Relaxed structures: R-3m YOF(0001) on P63/mmc BN(0001)

3 cells of YOF(0001) on 7 of BN(0001), with [1-100] along [5-4-10]; the film is strained by +1.0% and +1.0% in the plane and −0.8% along its normal. The learned potential PET-MAD placed the film on the substrate, for up to three pairs of terminations. DFT then relaxed up to 6 Å on each side of the interface, with the rest of the substrate held and the rest of the film rigid, and the same atoms of each slab alone.

The strained slab of R-3m YOF(0001) alone (18 F, 18 O and 18 Y atoms), relaxed in r2SCAN+rVV10:
54
Lattice="-1.2511 6.5011 0 -5.0046 -4.3341 0 0 0 30.72" pbc="T T F"
F -3.324 -1.276 6.705
F -5.826 1.614 6.704
F -2.072 2.336 6.705
Y -4.992 -2.721 7.747
Y -3.741 0.891 7.747
Y -2.49 4.502 7.747
O -5.409 -0.554 8.3
O -1.656 0.169 8.3
O -4.158 3.058 8.3
O -4.992 -2.721 9.983
O -3.741 0.891 9.983
O -2.49 4.503 9.983
Y -5.41 -0.553 10.534
Y -1.656 0.169 10.534
Y -4.158 3.058 10.534
F -3.324 -1.276 11.567
F -5.827 1.614 11.567
F -2.073 2.336 11.566
F -5.41 -0.555 12.938
F -1.657 0.168 12.938
F -4.159 3.057 12.938
Y -3.325 -1.277 13.968
Y -5.827 1.613 13.968
Y -2.074 2.335 13.968
O -4.993 -2.721 14.511
O -3.742 0.89 14.511
O -2.491 4.502 14.511
O -3.325 -1.277 16.227
O -5.827 1.612 16.227
O -2.074 2.335 16.227
Y -4.993 -2.721 16.771
Y -3.742 0.89 16.771
Y -2.491 4.502 16.771
F -5.41 -0.555 17.801
F -1.656 0.168 17.801
F -4.159 3.057 17.801
F -4.993 -2.722 19.164
F -3.742 0.89 19.164
F -2.491 4.502 19.164
Y -5.411 -0.554 20.207
Y -1.657 0.168 20.207
Y -4.16 3.057 20.207
O -3.325 -1.277 20.759
O -5.827 1.613 20.759
O -2.073 2.335 20.759
O -5.408 -0.556 22.441
O -1.655 0.167 22.441
O -4.157 3.056 22.441
Y -3.325 -1.278 22.999
Y -5.827 1.611 22.999
Y -2.074 2.334 22.999
F -4.99 -2.719 24.041
F -3.739 0.892 24.041
F -2.487 4.504 24.041
